Relaxed structures: P-3m1 Pr2O3(0001) on Fm-3m LiH(100)

3 cells of Pr2O3(0001) on 5 of LiH(100), with [11-20] along [001]; the film is strained by +2.8% and −1.1% in the plane and −1.0% along its normal. The learned potential PET-MAD placed the film on the substrate, for up to three pairs of terminations. DFT then relaxed up to 6 Å on each side of the interface, with the rest of the substrate held and the rest of the film rigid, and the same atoms of each slab alone.

The interface (45 H, 45 Li, 27 O and 18 Pr atoms), relaxed in r2SCAN+rVV10:
135
Lattice="2.822 2.822 0 -8.4661 5.6441 0 0 0 48" pbc="T T F"
H -1.411 1.412 6.644
H 1.411 1.412 6.644
H -4.233 4.234 6.644
H -1.411 4.234 6.644
H -4.233 7.056 6.644
Li -2.823 2.821 6.707
Li -0.001 2.821 6.707
Li 2.821 2.821 6.707
Li -5.645 5.643 6.707
Li -2.823 5.643 6.707
H 0.001 0.001 8.63
Li -1.413 1.412 8.627
Li 1.409 1.412 8.627
H -2.821 2.823 8.63
H 0.001 2.823 8.63
Li -4.235 4.234 8.627
Li -1.413 4.234 8.627
H -5.643 5.645 8.63
H -2.821 5.645 8.63
Li -4.235 7.056 8.627
Li 0 0 10.609
H -1.411 1.411 10.609
H 1.411 1.411 10.609
Li -2.822 2.822 10.609
Li 0 2.822 10.609
H -4.233 4.233 10.609
H -1.411 4.233 10.609
Li -5.644 5.644 10.609
Li -2.822 5.644 10.609
H -4.233 7.055 10.609
H 0 0 12.604
Li -1.411 1.411 12.604
Li 1.411 1.411 12.604
H -2.822 2.822 12.604
H 0 2.822 12.604
Li -4.233 4.233 12.604
Li -1.411 4.233 12.604
H -5.644 5.644 12.604
H -2.822 5.644 12.604
Li -4.233 7.055 12.604
Li 0 0 14.6
H -1.411 1.411 14.6
H 1.411 1.411 14.6
Li -2.822 2.822 14.6
Li 0 2.822 14.6
H -4.233 4.233 14.6
H -1.411 4.233 14.6
Li -5.644 5.644 14.6
Li -2.822 5.644 14.6
H -4.233 7.055 14.6
H 0 0 16.595
Li -1.411 1.411 16.595
Li 1.411 1.411 16.595
H -2.822 2.822 16.595
H 0 2.822 16.595
Li -4.233 4.233 16.595
Li -1.411 4.233 16.595
H -5.644 5.644 16.595
H -2.822 5.644 16.595
Li -4.233 7.055 16.595
H -1.417 1.416 18.536
Li -0.02 2.841 18.543
Li -2.861 2.86 18.613
H -4.238 4.238 18.636
H -1.443 4.264 18.599
Li -5.608 5.608 18.62
Li -2.821 5.643 18.609
H -7.034 7.033 18.556
H -4.204 7.025 18.63
Li -5.624 8.445 18.564
Li -1.462 1.461 20.434
H -0.031 2.851 20.408
Li -7.012 7.012 20.474
H -5.6 8.421 20.489
H -2.841 2.838 20.588
Li -1.448 4.269 20.663
H -5.621 5.62 20.701
Li -4.202 7.023 20.666
Li -4.211 4.209 20.858
H -2.829 5.65 20.901
Li 0.026 2.796 22.166
Li -0.11 0.11 22.318
H -1.34 1.338 22.277
H 1.261 1.56 22.298
H -1.192 4.011 22.81
Li -2.508 2.505 22.987
Li -2.735 5.554 23.122
Li -6.128 6.128 23.139
H -4.497 7.319 23.115
H -3.934 3.932 23.171
O -2.059 2.054 24.928
O -6.716 6.716 24.945
O -2.979 5.798 25.046
Pr 0.097 2.717 25.525
Pr -3.653 3.65 25.615
Pr -4.579 7.403 25.633
O -0.452 0.458 27.062
O -1.333 4.15 27.078
O -5.154 5.149 27.106
Pr -1.956 1.955 28.542
Pr -2.907 5.726 28.555
Pr -6.675 6.67 28.558
O 0.205 2.615 29.2
O -3.562 3.559 29.174
O -4.506 7.325 29.182
O -1.949 1.946 30.95
O -2.89 5.709 30.95
O -6.653 6.65 30.95
Pr 0.215 2.605 31.582
Pr -3.548 3.546 31.582
Pr -4.488 7.309 31.582
O -0.391 0.388 33.053
O -1.332 4.151 33.053
O -5.094 5.091 33.053
Pr -1.938 1.937 34.521
Pr -2.879 5.7 34.521
Pr -6.641 6.641 34.521
O 0.226 2.595 35.154
O -3.537 3.535 35.154
O -4.478 7.298 35.154
O -1.93 1.929 36.947
O -2.87 5.692 36.947
O -6.633 6.633 36.947
Pr 0.232 2.586 37.616
Pr -3.531 3.527 37.616
Pr -4.472 7.29 37.616
O -0.345 0.356 39.118
O -1.286 4.119 39.118
O -5.049 5.059 39.118
Pr -1.859 1.85 40.662
Pr -2.8 5.613 40.662
Pr -6.563 6.554 40.662
O 0.31 2.507 41.289
O -3.453 3.448 41.289
O -4.394 7.211 41.289

The strained slab of P-3m1 Pr2O3(0001) alone (27 O and 18 Pr atoms), relaxed in r2SCAN+rVV10:
45
Lattice="2.822 2.822 0 -8.4661 5.6441 0 0 0 30.24" pbc="T T F"
O -2.042 2.031 7.016
O -2.981 5.795 7.017
O -6.747 6.732 7.017
Pr 0.12 2.692 7.631
Pr -3.641 3.635 7.632
Pr -4.587 7.392 7.632
O -0.438 0.421 9.144
O -1.377 4.184 9.143
O -5.133 5.132 9.143
Pr -1.964 1.952 10.614
Pr -2.906 5.715 10.614
Pr -6.667 6.657 10.614
O 0.2 2.609 11.252
O -3.562 3.55 11.252
O -4.502 7.314 11.252
O -1.95 1.938 13.02
O -2.891 5.7 13.02
O -6.654 6.641 13.02
Pr 0.214 2.597 13.653
Pr -3.548 3.538 13.653
Pr -4.489 7.3 13.653
O -0.392 0.379 15.124
O -1.332 4.142 15.124
O -5.095 5.083 15.124
Pr -1.939 1.928 16.591
Pr -2.879 5.691 16.591
Pr -6.642 6.632 16.591
O 0.225 2.586 17.225
O -3.538 3.527 17.225
O -4.478 7.289 17.225
O -1.93 1.921 19.017
O -2.871 5.683 19.017
O -6.634 6.624 19.017
Pr 0.231 2.577 19.686
Pr -3.532 3.518 19.686
Pr -4.472 7.281 19.686
O -0.346 0.347 21.188
O -1.287 4.11 21.188
O -5.05 5.051 21.188
Pr -1.86 1.842 22.732
Pr -2.801 5.604 22.732
Pr -6.563 6.545 22.732
O 0.309 2.499 23.36
O -3.454 3.439 23.36
O -4.394 7.202 23.36
